Relaxed structures: I4/mmm Ca4Sb2O(001) on Fm-3m RbBr(100)

5 cells of Ca4Sb2O(001) on 5 of RbBr(100), with [210] along [01-3]; the film is strained by +3.6% and +3.6% in the plane and −1.8% along its normal. The learned potential PET-MAD placed the film on the substrate, for up to three pairs of terminations. DFT then relaxed up to 6 Å on each side of the interface, with the rest of the substrate held and the rest of the film rigid, and the same atoms of each slab alone.

The interface (30 Br, 60 Ca, 15 O, 30 Rb and 30 Sb atoms), relaxed in r2SCAN+rVV10:
165
Lattice="4.8483 9.6966 0 -9.6966 4.8483 0 0 0 56" pbc="T T F"
Rb -2.424 2.425 7.302
Br -4.849 4.847 7.302
Br -0.001 4.847 7.302
Rb -7.272 7.273 7.302
Rb -2.424 7.273 7.302
Rb 2.424 7.273 7.302
Br -4.85 9.696 7.302
Br -0.001 9.696 7.302
Br 4.847 9.696 7.302
Rb -2.424 12.121 7.302
Br -2.429 2.424 10.724
Rb -9.685 4.857 10.717
Rb -4.837 4.857 10.717
Rb 0.011 4.857 10.717
Br -7.277 7.273 10.724
Br -2.429 7.273 10.724
Br 2.419 7.273 10.724
Rb -4.837 9.705 10.717
Rb 0.011 9.705 10.717
Br -2.429 12.121 10.724
Br 0 0 14.156
Rb -2.424 2.424 14.156
Br -4.848 4.848 14.156
Br 0 4.848 14.156
Rb -7.272 7.272 14.156
Rb -2.424 7.272 14.156
Rb 2.424 7.272 14.156
Br -4.848 9.697 14.156
Br 0 9.697 14.156
Rb -2.424 12.121 14.156
Rb 0 0 17.584
Br -2.424 2.424 17.584
Rb -4.848 4.848 17.584
Rb 0 4.848 17.584
Br -7.272 7.272 17.584
Br -2.424 7.272 17.584
Br 2.424 7.272 17.584
Rb -4.848 9.697 17.584
Rb 0 9.697 17.584
Br -2.424 12.121 17.584
Rb -2.413 12.142 20.864
Br -0.009 0.064 20.998
Br -4.79 4.885 20.995
Br -4.889 9.692 20.988
Br 0.031 9.667 20.99
Rb -2.457 2.421 21.087
Br 0.011 4.865 21.131
Rb -7.245 7.244 21.083
Rb -2.433 7.335 21.097
Rb 2.478 7.309 21.091
Br -2.42 12.102 24.021
Rb -4.792 4.759 24.462
Rb 0.021 4.837 24.478
Rb -9.599 4.9 24.468
Rb -0.06 9.642 24.458
Rb -4.905 9.771 24.452
Br -2.58 2.329 24.629
Br -7.161 7.102 24.628
Br 2.609 7.378 24.634
Br -2.515 7.454 24.641
Ca -3.707 2.052 27.731
Ca -6.865 5.999 27.727
Ca 3.73 7.683 27.727
Ca -2.804 8.584 27.719
Ca 0.009 4.874 28.044
Sb -2.41 12.147 27.984
Sb -0.447 1.507 28.066
Sb -3.351 5.328 28.07
Sb 0.472 8.236 28.068
Sb -6.318 9.257 28.066
O -3.847 1.965 30.216
Ca -5.348 3.907 30.225
Ca -8.72 4.359 30.223
O -6.779 5.86 30.218
O 3.872 7.775 30.214
O -2.893 8.731 30.218
Ca -0.953 10.231 30.223
Ca -4.322 10.683 30.222
Ca -1.954 3.403 30.346
O 0.013 4.872 30.323
Ca 1.979 6.338 30.346
Ca -1.455 6.839 30.347
Ca -4.835 7.295 30.268
Ca -8.216 7.752 30.345
Ca 2.437 9.719 30.267
Sb -0.472 1.478 32.494
Sb -3.381 5.356 32.494
Sb 0.498 8.265 32.494
Sb -6.29 9.235 32.494
Sb -2.411 12.144 32.494
Ca -3.867 1.961 32.898
Ca 0.012 4.87 32.898
Ca -6.776 5.84 32.898
Ca 3.891 7.779 32.898
Ca -2.897 8.748 32.898
Ca -0.473 1.478 35.664
Ca -3.382 5.356 35.664
Ca 0.497 8.265 35.664
Ca -6.291 9.235 35.664
Ca -2.412 12.144 35.664
Sb -3.867 1.962 36.067
Sb 0.012 4.871 36.067
Sb -6.776 5.84 36.067
Sb 3.891 7.78 36.067
Sb -2.897 8.749 36.067
O -0.473 1.478 38.272
Ca -1.927 3.417 38.272
Ca -5.32 3.9 38.274
Ca -8.715 4.386 38.272
O -3.382 5.356 38.272
Ca 1.951 6.325 38.272
Ca -1.442 6.809 38.274
Ca -4.836 7.295 38.272
Ca -8.229 7.779 38.274
O 0.497 8.265 38.272
O -6.29 9.235 38.272
Ca 2.437 9.718 38.274
Ca -0.958 10.204 38.272
Ca -4.351 10.688 38.274
O -2.412 12.144 38.272
Sb -3.866 1.962 40.478
Sb 0.013 4.871 40.478
Sb -6.775 5.841 40.478
Sb -2.896 8.75 40.478
Sb -5.805 12.629 40.478
Ca -0.473 1.476 40.881
Ca -3.382 5.355 40.881
Ca 0.497 8.264 40.881
Ca -6.291 9.233 40.881
Ca -2.412 12.142 40.881
Ca -3.867 1.962 43.648
Ca 0.012 4.871 43.648
Ca -6.776 5.841 43.648
Ca 3.89 7.78 43.648
Ca -2.897 8.75 43.648
Sb -0.473 1.477 44.05
Sb -3.382 5.356 44.05
Sb 0.497 8.264 44.05
Sb -6.291 9.234 44.05
Sb -2.412 12.143 44.05
O -3.867 1.961 46.297
Ca -1.926 3.413 46.251
Ca -5.321 3.898 46.251
Ca -8.714 4.383 46.251
O 0.012 4.87 46.297
O -6.776 5.84 46.297
Ca 1.952 6.322 46.251
Ca -1.442 6.807 46.251
Ca -4.835 7.292 46.251
Ca -8.23 7.777 46.251
O 3.89 7.779 46.297
O -2.897 8.748 46.297
Ca 2.436 9.716 46.251
Ca -0.956 10.201 46.251
Ca -4.351 10.686 46.251
Sb -0.473 1.477 48.475
Sb -3.382 5.356 48.475
Sb 0.497 8.265 48.475
Sb -6.29 9.235 48.475
Sb -2.412 12.144 48.475
Ca -3.864 1.959 48.696
Ca 0.015 4.868 48.696
Ca -6.773 5.838 48.696
Ca -2.894 8.747 48.696
Ca -5.803 12.626 48.696

The strained slab of I4/mmm Ca4Sb2O(001) alone (60 Ca, 15 O and 30 Sb atoms), relaxed in r2SCAN+rVV10:
105
Lattice="4.8483 9.6966 0 -9.6966 4.8483 0 0 0 34.56" pbc="T T F"
Ca -3.865 1.963 6.849
Ca -6.774 5.844 6.849
Ca -2.895 8.754 6.849
Ca -5.801 12.631 6.847
Ca 0.015 4.876 6.851
Sb -0.474 1.479 7.076
Sb -3.384 5.357 7.074
Sb 0.494 8.27 7.075
Sb -6.29 9.239 7.074
Sb -2.412 12.147 7.074
O -3.866 1.965 9.246
O 0.013 4.874 9.242
O -6.774 5.842 9.247
O 3.889 7.782 9.246
O -2.897 8.752 9.246
Ca 1.468 2.935 9.299
Ca -1.927 3.416 9.3
Ca -5.321 3.904 9.302
Ca -8.714 4.39 9.301
Ca 1.957 6.33 9.299
Ca -1.441 6.811 9.3
Ca -4.832 7.297 9.3
Ca 2.436 9.719 9.3
Ca -0.956 10.207 9.3
Ca -4.351 10.692 9.302
Sb -0.473 1.482 11.511
Sb -3.381 5.361 11.511
Sb 0.497 8.27 11.511
Sb -6.29 9.239 11.511
Sb -2.412 12.148 11.511
Ca -3.867 1.965 11.914
Ca 0.011 4.874 11.914
Ca -6.776 5.844 11.914
Ca 3.89 7.783 11.914
Ca -2.898 8.753 11.914
Ca -0.474 1.482 14.681
Ca -3.383 5.36 14.681
Ca 0.496 8.269 14.681
Ca -6.292 9.239 14.681
Ca -2.413 12.148 14.681
Sb -3.868 1.966 15.084
Sb 0.011 4.875 15.084
Sb -6.777 5.845 15.084
Sb 3.89 7.784 15.084
Sb -2.898 8.754 15.084
O -0.473 1.482 17.288
Ca 1.467 2.935 17.29
Ca -1.928 3.421 17.288
Ca -5.321 3.905 17.29
Ca -8.716 4.391 17.288
O -3.382 5.361 17.288
Ca 1.951 6.33 17.288
Ca -1.442 6.814 17.29
Ca -4.837 7.3 17.288
O 0.496 8.27 17.288
O -6.291 9.239 17.288
Ca 2.436 9.723 17.29
Ca -0.958 10.208 17.288
Ca -4.351 10.692 17.29
O -2.413 12.148 17.288
Sb -3.866 1.967 19.494
Sb 0.012 4.876 19.494
Sb -6.775 5.845 19.494
Sb 3.891 7.785 19.494
Sb -2.897 8.754 19.494
Ca -0.474 1.48 19.898
Ca -3.382 5.359 19.898
Ca 0.496 8.268 19.898
Ca -6.292 9.238 19.898
Ca -2.413 12.147 19.898
Ca -3.868 1.967 22.664
Ca 0.011 4.876 22.664
Ca -6.777 5.845 22.664
Ca 3.89 7.785 22.664
Ca -2.898 8.754 22.664
Sb -0.474 1.481 23.067
Sb -3.383 5.36 23.067
Sb 0.496 8.269 23.067
Sb -6.292 9.239 23.067
Sb -2.413 12.148 23.067
O -3.868 1.965 25.313
Ca 1.466 2.933 25.267
Ca -1.927 3.418 25.268
Ca -5.322 3.903 25.267
Ca -8.714 4.387 25.268
O 0.011 4.874 25.313
O -6.777 5.844 25.313
Ca 1.952 6.327 25.268
Ca -1.443 6.811 25.267
Ca -4.836 7.296 25.268
O 3.889 7.783 25.313
O -2.898 8.753 25.313
Ca 2.436 9.72 25.267
Ca -0.957 10.205 25.268
Ca -4.352 10.69 25.267
Sb -0.473 1.482 27.491
Sb -3.382 5.36 27.491
Sb 0.496 8.269 27.491
Sb -6.291 9.239 27.491
Sb -2.413 12.148 27.491
Ca -3.864 1.964 27.713
Ca 0.014 4.873 27.713
Ca -6.773 5.842 27.713
Ca -2.895 8.751 27.713
Ca -5.804 12.63 27.713
